Relaxed structures: Fm-3m NdTe(100) on Fm-3m Cu(100)

4 cells of NdTe(100) on 13 of Cu(100), with [01-1] along [015]; the film is strained by +1.5% and +1.5% in the plane and −0.2% along its normal. The learned potential PET-MAD placed the film on the substrate, for up to three pairs of terminations. DFT then relaxed up to 6 Å on each side of the interface, with the rest of the substrate held and the rest of the film rigid, and the same atoms of each slab alone.

The interface (91 Cu, 16 Nd and 16 Te atoms), relaxed in r2SCAN+rVV10:
123
Lattice="-7.5718 -5.0479 0 5.0479 -7.5718 0 0 0 38.4" pbc="T T F"
Cu -2.524 -10.097 7.692
Cu 0 -10.097 7.692
Cu -5.048 -7.573 7.692
Cu -2.524 -7.573 7.692
Cu 0 -7.573 7.692
Cu 2.524 -7.573 7.692
Cu -5.048 -5.049 7.692
Cu -2.524 -5.049 7.692
Cu 0 -5.049 7.692
Cu 2.524 -5.049 7.692
Cu -2.524 -2.525 7.692
Cu 0 -2.525 7.692
Cu 0 -0.001 7.692
Cu -1.263 -11.359 9.41
Cu -3.787 -8.835 9.41
Cu -1.263 -8.835 9.41
Cu 1.261 -8.835 9.41
Cu -6.31 -6.311 9.41
Cu -3.787 -6.311 9.41
Cu -1.263 -6.311 9.41
Cu 1.261 -6.311 9.41
Cu 3.785 -6.311 9.41
Cu -3.787 -3.787 9.41
Cu -1.263 -3.787 9.41
Cu 1.261 -3.787 9.41
Cu -1.263 -1.263 9.41
Cu -2.523 -10.095 11.187
Cu 0.001 -10.095 11.187
Cu -5.047 -7.571 11.187
Cu -2.523 -7.571 11.187
Cu 0.001 -7.571 11.187
Cu 2.525 -7.571 11.187
Cu -7.571 -5.047 11.187
Cu -5.047 -5.047 11.187
Cu -2.523 -5.047 11.187
Cu 0.001 -5.047 11.187
Cu 2.525 -5.047 11.187
Cu -2.523 -2.523 11.187
Cu 0.001 -2.523 11.187
Cu -1.262 -11.358 12.941
Cu -3.786 -8.834 12.941
Cu -1.262 -8.834 12.941
Cu 1.262 -8.834 12.941
Cu -6.31 -6.31 12.941
Cu -3.786 -6.31 12.941
Cu -1.262 -6.31 12.941
Cu 1.262 -6.31 12.941
Cu 3.786 -6.31 12.941
Cu -3.786 -3.786 12.941
Cu -1.262 -3.786 12.941
Cu 1.262 -3.786 12.941
Cu -1.262 -1.262 12.941
Cu -2.523 -10.111 14.724
Cu 0.002 -10.09 14.721
Cu -5.062 -7.574 14.725
Cu -2.523 -7.572 14.715
Cu 0.016 -7.573 14.725
Cu 2.526 -7.573 14.722
Cu -5.049 -5.054 14.721
Cu 2.53 -5.05 14.721
Cu -2.523 -5.033 14.725
Cu -0.005 -5.047 14.72
Cu -2.526 -2.523 14.722
Cu -0.001 -2.525 14.722
Cu -0.001 -0.002 14.722
Cu -1.239 -11.377 16.493
Cu -3.786 -8.834 16.468
Cu -1.265 -8.838 16.468
Cu 1.288 -8.843 16.514
Cu -6.334 -6.305 16.508
Cu -3.784 -6.308 16.465
Cu -1.255 -6.315 16.467
Cu 1.281 -6.291 16.493
Cu 3.779 -6.333 16.512
Cu -3.808 -3.768 16.494
Cu -1.254 -3.759 16.51
Cu 1.244 -3.813 16.495
Cu -1.263 -1.264 16.492
Cu -2.525 -10.092 18.135
Cu -5.046 -7.574 18.119
Cu -0.003 -7.58 18.133
Cu -2.52 -5.051 18.115
Cu -0.034 -10.077 18.304
Cu -2.526 -7.562 18.334
Cu 2.524 -7.545 18.291
Cu -5.012 -5.087 18.323
Cu -0.028 -5.084 18.309
Cu -7.542 -5.047 18.279
Cu 2.554 -5.016 18.319
Cu 0.004 -2.554 18.295
Cu -2.554 -2.529 18.306
Te -1.261 -1.365 20.721
Nd -3.174 -10.828 20.757
Nd 0.638 -8.295 20.756
Nd -5.673 -7.019 20.758
Te 1.256 -5.13 20.846
Nd -1.898 -4.516 20.754
Te -5.056 -3.87 20.849
Te -2.521 -7.672 20.98
Nd -1.259 -1.357 23.941
Te -3.148 -10.828 24.002
Te 0.636 -8.303 24.002
Nd -2.522 -7.667 24.033
Te -5.681 -7.041 24.003
Nd 1.27 -5.148 23.979
Te -1.885 -4.511 24
Nd -5.04 -3.886 23.98
Te -2.522 -7.682 27.07
Te 1.264 -5.158 27.07
Te -5.046 -3.896 27.07
Te -1.26 -1.372 27.07
Nd -3.152 -10.837 27.231
Nd 0.634 -8.313 27.231
Nd -5.676 -7.051 27.231
Nd -1.89 -4.527 27.231
Nd -2.519 -7.676 30.151
Nd 1.267 -5.152 30.151
Nd -5.043 -3.89 30.151
Nd -1.257 -1.366 30.151
Te -3.15 -10.832 30.575
Te 0.636 -8.308 30.575
Te -5.674 -7.046 30.575
Te -1.888 -4.522 30.575

The strained slab of Fm-3m NdTe(100) alone (16 Nd and 16 Te atoms), relaxed in r2SCAN+rVV10:
32
Lattice="-7.5718 -5.0479 0 5.0479 -7.5718 0 0 0 24" pbc="T T F"
Te -2.539 -7.657 7.079
Te 1.247 -5.133 7.079
Te -5.063 -3.871 7.079
Te -1.277 -1.347 7.079
Nd -3.17 -10.811 7.579
Nd 0.616 -8.287 7.579
Nd -5.694 -7.026 7.579
Nd -1.908 -4.502 7.579
Nd -2.539 -7.659 10.324
Nd 1.247 -5.135 10.324
Nd -5.063 -3.873 10.324
Nd -1.277 -1.349 10.324
Te -3.17 -10.814 10.581
Te 0.616 -8.29 10.581
Te -5.694 -7.028 10.581
Te -1.908 -4.504 10.581
Te -2.54 -7.656 13.542
Te 1.246 -5.132 13.542
Te -5.064 -3.87 13.542
Te -1.278 -1.346 13.542
Nd -3.17 -10.811 13.703
Nd 0.616 -8.287 13.703
Nd -5.694 -7.025 13.703
Nd -1.908 -4.501 13.703
Nd -2.537 -7.649 16.623
Nd 1.249 -5.126 16.623
Nd -5.061 -3.864 16.623
Nd -1.275 -1.34 16.623
Te -3.168 -10.805 17.047
Te 0.618 -8.282 17.047
Te -5.692 -7.02 17.047
Te -1.906 -4.496 17.047
